Relaxed structures from a DFT study of Co(cyclo[C(CHCH3)CHCHCHCH])(EtCp) adsorbed on Co(0001)

They can include metastable forms and reference structures, such as a clean host or a free molecule. Learned potentials proposed many of the starting structures, and made any amorphous part.

A slab (C14Co101H17, net moment 163.9 μB), relaxed in rev-vdW-DF2 with the first 50 atoms held:
132
Lattice="12.3913 0 0 -6.1956 10.7311 0 0 0 25" pbc="T T F"
Co 0 1.431 6
Co 2.478 1.431 6
Co 4.956 1.431 6
Co 7.435 1.431 6
Co 9.913 1.431 6
Co -1.239 3.577 6
Co 1.239 3.577 6
Co 3.717 3.577 6
Co 6.196 3.577 6
Co 8.674 3.577 6
Co -2.478 5.723 6
Co 0 5.723 6
Co 2.478 5.723 6
Co 4.957 5.723 6
Co 7.435 5.723 6
Co -3.717 7.87 6
Co -1.239 7.87 6
Co 1.239 7.87 6
Co 3.717 7.87 6
Co 6.196 7.87 6
Co -4.957 10.016 6
Co -2.478 10.016 6
Co 0 10.016 6
Co 2.478 10.016 6
Co 4.957 10.016 6
Co 1.239 0.715 8.001
Co 3.717 0.715 8.001
Co 6.196 0.715 8.001
Co 8.674 0.715 8.001
Co 11.152 0.715 8.001
Co 0 2.862 8.001
Co 2.478 2.862 8.001
Co 4.957 2.862 8.001
Co 7.435 2.862 8.001
Co 9.913 2.862 8.001
Co -1.239 5.008 8.001
Co 1.239 5.008 8.001
Co 3.717 5.008 8.001
Co 6.196 5.008 8.001
Co 8.674 5.008 8.001
Co -2.478 7.154 8.001
Co 0 7.154 8.001
Co 2.478 7.154 8.001
Co 4.957 7.154 8.001
Co 7.435 7.154 8.001
Co -3.717 9.3 8.001
Co -1.239 9.3 8.001
Co 1.239 9.3 8.001
Co 3.717 9.3 8.001
Co 6.196 9.3 8.001
Co 0.006 1.429 10.02
Co 2.486 1.429 10.036
Co 4.956 1.426 10.03
Co 6.207 3.547 9.988
Co -1.247 3.581 10.028
Co 1.248 3.578 10.024
Co -0.009 5.721 10.042
Co 7.446 5.716 10.043
Co -3.702 7.874 10.003
Co -1.232 7.861 10.036
Co 1.252 7.858 10.041
Co 6.174 7.856 10.043
Co -4.951 10.011 10.033
Co -2.474 10.015 10.04
Co 0.004 10.005 10.027
Co 4.963 10.018 10.019
Co 7.458 1.428 10.053
Co 9.894 1.439 10.051
Co 3.724 3.602 10.055
Co 8.667 3.579 10.073
Co -2.495 5.714 10.065
Co 2.488 5.72 10.074
Co 4.934 5.747 10.066
Co 3.726 7.862 10.07
Co 2.479 10.033 10.05
Co 6.167 0.694 11.948
Co 11.184 0.707 11.94
Co 0.028 2.85 11.933
Co 6.147 4.92 11.891
Co 7.469 7.236 11.939
Co 3.732 9.334 11.941
Co 1.247 0.711 11.977
Co 3.711 0.707 11.987
Co 2.48 2.839 11.961
Co 4.929 2.828 11.956
Co 7.381 2.837 12.03
Co 9.983 2.852 11.994
Co -1.253 5.026 11.992
Co 1.209 4.992 11.955
Co -2.477 7.183 11.973
Co -0.01 7.155 11.974
Co 2.48 7.17 12.02
Co -3.711 9.318 11.978
Co -1.241 9.292 11.973
Co 1.235 9.293 11.957
Co 6.208 9.325 11.963
Co 8.657 0.678 12.111
Co 3.705 4.987 12.124
Co 8.65 5.034 12.142
Co 5.008 7.176 12.164
Co 6.913 5.93 13.695
C 3.513 6.628 13.822
C 9.752 4.176 13.91
H 2.554 7.233 13.886
C 8.738 2.038 14.01
C 10.017 2.747 13.974
C 7.667 3.036 14.032
H 1.414 4.705 14.044
C 8.289 4.392 14.076
C 8.605 0.616 14.169
H -1.914 4.902 14.297
C 3.497 5.249 14.334
C 4.75 7.263 14.293
H 10.926 2.327 14.414
H 9.544 0.13 14.474
H 6.444 0.48 14.483
H 4.841 8.336 14.473
H 6.731 2.84 14.56
H 1.123 9.692 14.736
H 2.401 3.443 14.785
C 2.239 4.535 14.775
C 7.388 0.052 14.867
H 8.029 5.059 14.957
C 4.714 5.069 15.051
C 5.462 6.279 15.088
H 4.961 4.163 15.608
H 6.161 6.538 15.892
H 7.432 0.26 15.954
C 1.744 5.021 16.146
H 1.543 6.103 16.127
H 0.813 4.505 16.426
H 2.493 4.829 16.928

A slab (C14Co101H17, net moment 165.3 μB), relaxed in rev-vdW-DF2 with the first 50 atoms held:
132
Lattice="12.3913 0 0 -6.1956 10.7311 0 0 0 25" pbc="T T F"
Co 0 1.431 6
Co 2.478 1.431 6
Co 4.956 1.431 6
Co 7.435 1.431 6
Co 9.913 1.431 6
Co -1.239 3.577 6
Co 1.239 3.577 6
Co 3.717 3.577 6
Co 6.196 3.577 6
Co 8.674 3.577 6
Co -2.478 5.723 6
Co 0 5.723 6
Co 2.478 5.723 6
Co 4.957 5.723 6
Co 7.435 5.723 6
Co -3.717 7.87 6
Co -1.239 7.87 6
Co 1.239 7.87 6
Co 3.717 7.87 6
Co 6.196 7.87 6
Co -4.957 10.016 6
Co -2.478 10.016 6
Co 0 10.016 6
Co 2.478 10.016 6
Co 4.957 10.016 6
Co 1.239 0.715 8.001
Co 3.717 0.715 8.001
Co 6.196 0.715 8.001
Co 8.674 0.715 8.001
Co 11.152 0.715 8.001
Co 0 2.862 8.001
Co 2.478 2.862 8.001
Co 4.957 2.862 8.001
Co 7.435 2.862 8.001
Co 9.913 2.862 8.001
Co -1.239 5.008 8.001
Co 1.239 5.008 8.001
Co 3.717 5.008 8.001
Co 6.196 5.008 8.001
Co 8.674 5.008 8.001
Co -2.478 7.154 8.001
Co 0 7.154 8.001
Co 2.478 7.154 8.001
Co 4.957 7.154 8.001
Co 7.435 7.154 8.001
Co -3.717 9.3 8.001
Co -1.239 9.3 8.001
Co 1.239 9.3 8.001
Co 3.717 9.3 8.001
Co 6.196 9.3 8.001
Co 2.47 1.44 10.046
Co 4.959 1.425 10.023
Co 7.432 1.43 10.03
Co 9.908 1.436 10.031
Co 3.712 3.578 10.03
Co 6.204 3.583 10.027
Co 8.679 3.579 10.036
Co -2.475 5.723 10.04
Co 4.955 5.723 10.039
Co 7.434 5.731 10.037
Co -3.722 7.878 10.039
Co -1.245 7.869 10.012
Co 3.719 7.866 10.024
Co 6.197 7.875 10.039
Co -4.961 10.031 10.049
Co -2.483 10.022 10.035
Co 0.009 10.006 10.045
Co 2.468 10.006 10.046
Co 4.956 10.016 10.024
Co 0.004 1.45 10.055
Co -1.229 3.579 10.061
Co 1.237 3.578 10.097
Co 0.004 5.713 10.072
Co 2.471 5.722 10.062
Co 1.24 7.862 10.058
Co 11.12 0.682 11.943
Co 5.015 2.851 11.936
Co 1.217 0.727 12.007
Co 3.737 0.705 11.965
Co 6.2 0.709 11.964
Co 8.663 0.707 11.957
Co 2.581 2.855 12.034
Co 7.441 2.854 11.969
Co 9.89 2.851 11.988
Co -1.285 5.012 12.016
Co 3.754 4.996 11.984
Co 6.208 5.009 11.977
Co 8.645 5.02 11.966
Co -2.497 7.165 11.965
Co -0.061 7.161 11.988
Co 2.526 7.163 12.014
Co 4.969 7.152 11.97
Co 7.431 7.166 11.986
Co -3.728 9.308 11.98
Co -1.263 9.304 11.952
Co 1.237 9.273 12.036
Co 3.73 9.296 11.964
Co 6.193 9.301 11.974
Co -0.067 2.849 12.128
Co 1.26 5.064 12.112
C 2.712 3.712 13.948
C 1.029 2.068 13.983
C 2.47 2.294 14.011
C 0.372 3.366 14.012
C -1.045 3.591 13.964
C 1.414 4.436 14.036
Co 1.163 6.692 13.951
H -1.287 4.674 14.083
H 1.2 9.715 14.13
H 3.638 4.165 14.318
H 0.575 1.151 14.371
H 3.185 1.556 14.382
H 3.84 9.112 14.429
H 9.354 2.823 14.466
H 10.664 1.649 14.707
H 4.593 6.723 14.714
H -1.109 8.39 14.677
C 1.116 8.75 14.654
C 10.405 2.716 14.778
H 1.347 5.059 14.961
C -0.115 8.097 15.006
C 2.201 8.093 15.334
C 3.626 8.556 15.365
C 4.659 7.447 15.544
H 5.678 7.859 15.543
H 10.464 3.013 15.843
C 0.204 7.042 15.895
C 1.622 7.046 16.097
H 3.729 9.297 16.181
H -0.505 6.346 16.339
H 4.515 6.902 16.49
H 2.173 6.35 16.729

A slab (C14Co101H17, net moment 163.5 μB), relaxed in rev-vdW-DF2 with the first 50 atoms held:
132
Lattice="12.3913 0 0 -6.1956 10.7311 0 0 0 25" pbc="T T F"
Co 0 1.431 6
Co 2.478 1.431 6
Co 4.956 1.431 6
Co 7.435 1.431 6
Co 9.913 1.431 6
Co -1.239 3.577 6
Co 1.239 3.577 6
Co 3.717 3.577 6
Co 6.196 3.577 6
Co 8.674 3.577 6
Co -2.478 5.723 6
Co 0 5.723 6
Co 2.478 5.723 6
Co 4.957 5.723 6
Co 7.435 5.723 6
Co -3.717 7.87 6
Co -1.239 7.87 6
Co 1.239 7.87 6
Co 3.717 7.87 6
Co 6.196 7.87 6
Co -4.957 10.016 6
Co -2.478 10.016 6
Co 0 10.016 6
Co 2.478 10.016 6
Co 4.957 10.016 6
Co 1.239 0.715 8.001
Co 3.717 0.715 8.001
Co 6.196 0.715 8.001
Co 8.674 0.715 8.001
Co 11.152 0.715 8.001
Co 0 2.862 8.001
Co 2.478 2.862 8.001
Co 4.957 2.862 8.001
Co 7.435 2.862 8.001
Co 9.913 2.862 8.001
Co -1.239 5.008 8.001
Co 1.239 5.008 8.001
Co 3.717 5.008 8.001
Co 6.196 5.008 8.001
Co 8.674 5.008 8.001
Co -2.478 7.154 8.001
Co 0 7.154 8.001
Co 2.478 7.154 8.001
Co 4.957 7.154 8.001
Co 7.435 7.154 8.001
Co -3.717 9.3 8.001
Co -1.239 9.3 8.001
Co 1.239 9.3 8.001
Co 3.717 9.3 8.001
Co 6.196 9.3 8.001
Co -0.008 1.426 10.037
Co 2.477 1.432 10.034
Co 4.952 1.432 10.041
Co -1.256 3.57 10.027
Co 1.246 3.577 10.027
Co 3.723 3.579 10.034
Co 6.218 3.569 10.048
Co 0.014 5.723 10.025
Co 2.483 5.726 10.032
Co 4.946 5.733 10.005
Co 7.436 5.742 10.049
Co -2.456 5.756 10.004
Co 1.236 7.873 10.025
Co 3.716 7.877 10.027
Co -4.95 10.008 10.028
Co -2.491 10.008 10.045
Co -0.014 10.026 10.038
Co 2.467 10.036 10.039
Co 4.949 10.026 10.029
Co 7.434 1.448 10.061
Co 9.892 1.426 10.063
Co 8.674 3.555 10.068
Co -3.712 7.842 10.116
Co -1.253 7.868 10.057
Co 6.212 7.856 10.053
Co 0.05 2.88 11.949
Co -1.192 4.992 11.931
Co 6.115 5.011 11.938
Co 8.757 5.02 11.896
Co 1.226 9.28 11.949
Co 3.7 9.286 11.946
Co 6.144 9.329 11.929
Co 1.24 0.729 11.956
Co 3.717 0.722 11.97
Co 6.179 0.73 11.987
Co 11.169 0.732 12.004
Co 2.491 2.857 11.982
Co 4.938 2.869 11.979
Co 1.259 5.005 11.969
Co 3.707 5.008 11.976
Co 0.015 7.14 11.961
Co 2.474 7.148 11.963
Co 4.922 7.152 11.965
Co -3.748 9.325 12.012
Co -1.236 9.307 11.973
Co 8.644 0.669 12.057
Co 9.991 2.863 12.063
Co 7.42 2.895 12.157
Co -2.397 7.111 12.186
Co 7.358 7.173 12.159
Co 7.513 4.91 13.746
C -4.104 8.204 13.769
H -3.899 9.323 13.845
C 7.722 1.587 13.939
C 10.068 1.601 13.882
C 8.897 0.716 14.022
C 9.644 2.98 14.041
C 8.156 3.005 14.109
C -1.664 7.55 14.117
H 11.06 1.265 14.226
C -3.059 7.264 14.211
C 7.016 7.692 14.231
H -1.427 8.63 14.166
H 1.147 9.045 14.213
H 6.759 1.259 14.347
H 6.128 8.311 14.373
H -2.131 3.732 14.535
H 0.353 6.833 14.547
H 3.602 9.579 14.579
H -0.906 5.613 14.753
C 8.662 6.184 14.938
C -0.685 6.683 14.879
C 2.805 10.253 14.949
H 7.67 3.511 15.006
C 7.261 6.487 15.007
C 1.525 9.463 15.169
H -3.195 5.547 15.645
H 0.723 10.081 15.602
H 6.561 6.121 15.762
H 1.705 8.613 15.842
H 3.161 10.636 15.928
H -0.729 6.922 15.959

A slab (C14Co101H17, net moment 164.3 μB), relaxed in rev-vdW-DF2 with the first 50 atoms held:
132
Lattice="12.3913 0 0 -6.1956 10.7311 0 0 0 25" pbc="T T F"
Co 0 1.431 6
Co 2.478 1.431 6
Co 4.956 1.431 6
Co 7.435 1.431 6
Co 9.913 1.431 6
Co -1.239 3.577 6
Co 1.239 3.577 6
Co 3.717 3.577 6
Co 6.196 3.577 6
Co 8.674 3.577 6
Co -2.478 5.723 6
Co 0 5.723 6
Co 2.478 5.723 6
Co 4.957 5.723 6
Co 7.435 5.723 6
Co -3.717 7.87 6
Co -1.239 7.87 6
Co 1.239 7.87 6
Co 3.717 7.87 6
Co 6.196 7.87 6
Co -4.957 10.016 6
Co -2.478 10.016 6
Co 0 10.016 6
Co 2.478 10.016 6
Co 4.957 10.016 6
Co 1.239 0.715 8.001
Co 3.717 0.715 8.001
Co 6.196 0.715 8.001
Co 8.674 0.715 8.001
Co 11.152 0.715 8.001
Co 0 2.862 8.001
Co 2.478 2.862 8.001
Co 4.957 2.862 8.001
Co 7.435 2.862 8.001
Co 9.913 2.862 8.001
Co -1.239 5.008 8.001
Co 1.239 5.008 8.001
Co 3.717 5.008 8.001
Co 6.196 5.008 8.001
Co 8.674 5.008 8.001
Co -2.478 7.154 8.001
Co 0 7.154 8.001
Co 2.478 7.154 8.001
Co 4.957 7.154 8.001
Co 7.435 7.154 8.001
Co -3.717 9.3 8.001
Co -1.239 9.3 8.001
Co 1.239 9.3 8.001
Co 3.717 9.3 8.001
Co 6.196 9.3 8.001
Co -0.005 1.429 10.022
Co 7.429 1.428 10.034
Co 9.907 1.43 10.04
Co -1.251 3.58 10.033
Co 1.24 3.582 10.029
Co 6.18 3.569 10.023
Co 8.667 3.577 10.032
Co -2.475 5.723 10.037
Co 0.008 5.721 10.049
Co 7.434 5.737 10.043
Co -1.242 7.867 10.041
Co 1.237 7.861 10.041
Co 3.706 7.866 10.014
Co 6.206 7.858 10.03
Co -4.958 10.017 10.023
Co -0.003 10.007 10.034
Co 2.471 10.015 10.038
Co 4.948 10.014 10.025
Co 2.501 1.435 10.052
Co 4.935 1.433 10.053
Co 3.72 3.579 10.07
Co 2.493 5.711 10.072
Co 4.949 5.713 10.08
Co -3.728 7.861 10.059
Co -2.478 10.031 10.057
Co 1.21 0.703 11.945
Co -0.057 2.854 11.942
Co 6.18 9.326 11.94
Co 6.226 0.696 11.952
Co 8.677 0.712 11.988
Co 11.137 0.712 11.975
Co 5.002 2.839 12.035
Co 7.454 2.845 11.962
Co 2.384 2.854 11.991
Co 9.901 2.857 11.986
Co -1.241 5.011 11.981
Co 1.235 5.007 12.006
Co 6.262 4.96 11.983
Co 8.695 4.993 11.962
Co -2.471 7.147 11.974
Co 0.003 7.151 11.985
Co 2.481 7.172 11.983
Co 4.929 7.229 11.967
Co -3.723 9.3 11.953
Co -1.237 9.283 11.973
Co 1.24 9.293 11.978
Co 3.707 9.318 11.967
Co 3.743 0.67 12.112
Co 7.403 7.146 12.066
Co 3.765 5.026 12.161
C 2.473 3.98 13.829
Co 5.307 5.991 13.88
C 3.639 1.925 14.001
C 2.31 2.541 13.951
C 4.636 2.999 14.015
H 7.891 7.597 13.982
C 3.919 4.31 14.08
C 3.91 0.528 14.17
H 1.687 4.658 14.201
H 4.959 0.317 14.424
H 1.416 2.072 14.37
C 7.05 7.105 14.508
H 5.571 2.858 14.566
H -4.298 10.491 14.567
H 5.548 8.773 14.698
H -2.987 9.315 14.807
C -3.26 10.375 14.919
H 4.002 4.874 15.029
H 7.918 5.091 15.013
H 2.568 7.403 14.964
C 5.858 7.766 14.974
C 7.125 5.822 15.149
H 3.256 8.932 15.529
C 5.2 6.901 15.891
C 2.878 7.955 15.866
C 6.003 5.713 15.995
H -3.241 10.61 16
H 1.986 8.137 16.483
H 5.75 4.844 16.602
C 3.936 7.179 16.653
H 3.514 6.222 17.006
H 4.196 7.741 17.569
